Relaxed structures: Al0.1875Ga0.8125Sb/InAs0.8125Sb0.1875 on InAs(110)

Each layer is strained to the substrate's lattice, and an alloy is one quasirandom cell.

Bulk Al0.1875Ga0.8125Sb, strained in its (110) plane (Al0.1875Ga0.8125Sb), relaxed in r2SCAN+rVV10:
{"group": "Pm", "cell": {"a": 8.684, "b": 8.607, "c": 12.172, "beta": 90.0}, "sites": [["Al", "1a", 0.875, 0, 0.9996], ["Al", "1a", 0.875, 0, 0.4999], ["Al", "1b", 0.875, 0.5, 0.4999], ["Ga", "1a", 0.3748, 0, 0.4995], ["Ga", "1a", 0.3749, 0, 0.9995], ["Ga", "1b", 0.3747, 0.5, 0.9997], ["Ga", "1b", 0.3749, 0.5, 0.4995], ["Ga", "1b", 0.8746, 0.5, 0.9999], ["Ga", "2c", 0.1261, 0.2504, 0.75], ["Ga", "2c", 0.1262, 0.2504, 0.2493], ["Ga", "2c", 0.6241, 0.2504, 0.2494], ["Ga", "2c", 0.6241, 0.2503, 0.75], ["Sb", "1a", 0.126, 0, 0.3745], ["Sb", "1a", 0.1264, 0, 0.8749], ["Sb", "1a", 0.6236, 0, 0.875], ["Sb", "1a", 0.6239, 0, 0.3747], ["Sb", "1b", 0.125, 0.5, 0.8757], ["Sb", "1b", 0.1263, 0.5, 0.3749], ["Sb", "1b", 0.6237, 0.5, 0.375], ["Sb", "1b", 0.6244, 0.5, 0.8756], ["Sb", "2c", 0.3751, 0.2503, 0.6249], ["Sb", "2c", 0.3752, 0.25, 0.1246], ["Sb", "2c", 0.8751, 0.251, 0.126], ["Sb", "2c", 0.8751, 0.25, 0.6268]]}

A superlattice of the two layers (6 Al, 26 As, 26 Ga, 32 In and 38 Sb atoms), relaxed in r2SCAN:
128
Lattice="8.6069 0 0 0 12.172 0 0 0 34.9983" pbc="T T T"
Al 0.008 0.119 1.007
Ga 4.296 0.1 1.032
Al 0.004 6.187 1.036
Al 4.3 6.185 1.036
Sb 6.453 10.754 1.135
Sb 2.151 4.66 1.151
Sb 6.456 4.667 1.186
Sb 2.153 10.754 1.181
Sb 4.307 1.615 3.231
Sb 8.603 1.617 3.232
Sb 4.308 7.72 3.234
Sb 8.603 7.722 3.233
Ga 2.152 3.135 3.305
Ga 6.455 3.145 3.331
Ga 2.154 9.239 3.335
Ga 6.453 9.258 3.312
Ga 0 0.116 5.412
Ga 4.303 0.114 5.414
Ga 4.305 6.204 5.406
Ga 8.606 6.204 5.408
Sb 2.154 4.673 5.452
Sb 6.453 4.674 5.473
Sb 2.152 10.763 5.477
Sb 6.455 10.764 5.471
Sb 0.001 1.628 7.583
Sb 4.303 1.622 7.59
Ga 6.453 3.148 7.628
Ga 2.154 3.152 7.618
Sb 0.001 7.712 7.586
Sb 4.302 7.708 7.584
Ga 2.155 9.238 7.629
Ga 6.452 9.237 7.625
Al 0 0.109 9.768
Ga 4.302 0.106 9.763
Sb 2.151 4.647 9.802
Sb 6.455 4.649 9.801
Al 0 6.189 9.768
Al 4.303 6.188 9.769
Sb 2.159 10.743 9.8
Sb 6.447 10.742 9.801
Sb 4.302 1.617 11.938
Sb 0.001 7.713 11.947
Sb 0 1.625 11.953
Ga 2.154 3.148 11.988
Ga 6.452 3.144 11.977
Sb 4.302 7.706 11.953
Ga 2.156 9.237 11.977
Ga 6.45 9.236 11.982
Ga 0.001 0.11 14.111
Ga 4.302 0.109 14.102
Sb 6.454 4.666 14.14
Ga 0 6.196 14.109
Ga 4.303 6.195 14.117
Sb 2.152 10.755 14.139
Sb 6.455 10.757 14.147
Sb 2.153 4.663 14.166
Sb 4.306 1.609 16.27
Sb 8.604 1.61 16.277
Ga 2.152 3.128 16.341
Ga 6.455 3.136 16.303
Sb 4.307 7.711 16.272
Sb 8.602 7.709 16.268
Ga 2.151 9.226 16.302
Ga 6.455 9.243 16.325
As 2.151 4.447 18.414
As 6.455 4.452 18.366
As 2.151 10.537 18.372
As 6.455 10.534 18.415
In 0.003 5.962 18.479
In 4.3 5.962 18.481
In 0.006 12.058 18.51
In 4.296 12.059 18.507
In 6.455 2.897 20.487
In 6.455 8.938 20.52
In 2.151 8.976 20.485
As 0.021 1.437 20.643
As 4.281 1.436 20.641
In 2.152 2.988 20.619
As 0.019 7.451 20.643
As 4.284 7.452 20.644
Sb 6.455 4.431 22.819
Sb 2.151 10.523 22.814
Sb 6.455 10.519 22.824
In 4.305 0.069 22.89
In 8.605 0.069 22.891
As 2.152 4.443 22.853
In 0.084 6.06 22.892
In 4.219 6.06 22.892
As 0.019 1.429 25.14
As 4.285 1.429 25.141
In 6.455 2.901 25.146
In 2.152 2.975 25.072
As 0.013 7.464 25.13
As 4.29 7.465 25.129
In 2.152 8.987 25.141
In 6.455 8.965 25.135
As 2.152 4.444 27.258
As 6.455 4.453 27.254
In 0.007 5.946 27.287
In 4.297 5.946 27.286
As 2.152 10.532 27.253
As 6.455 10.533 27.254
In 0.012 12.049 27.288
In 4.291 12.049 27.29
As 0.019 1.427 29.439
As 4.285 1.425 29.444
In 6.455 2.897 29.355
In 2.153 2.973 29.438
As 0.014 7.462 29.446
As 4.29 7.463 29.443
In 2.152 8.983 29.357
In 6.455 8.963 29.366
As 2.152 4.449 31.648
In -0.001 0.067 31.701
In 4.305 0.073 31.713
Sb 6.455 4.433 31.674
In 0.084 6.062 31.697
In 4.22 6.061 31.692
Sb 2.154 10.525 31.675
Sb 6.454 10.524 31.669
As 0.028 1.456 33.95
In 2.158 3.017 33.878
As 4.281 1.451 33.969
In 6.455 2.92 34.006
As 0.019 7.47 33.953
As 4.284 7.465 33.95
In 2.155 9.006 34.004
In 6.452 8.965 33.97
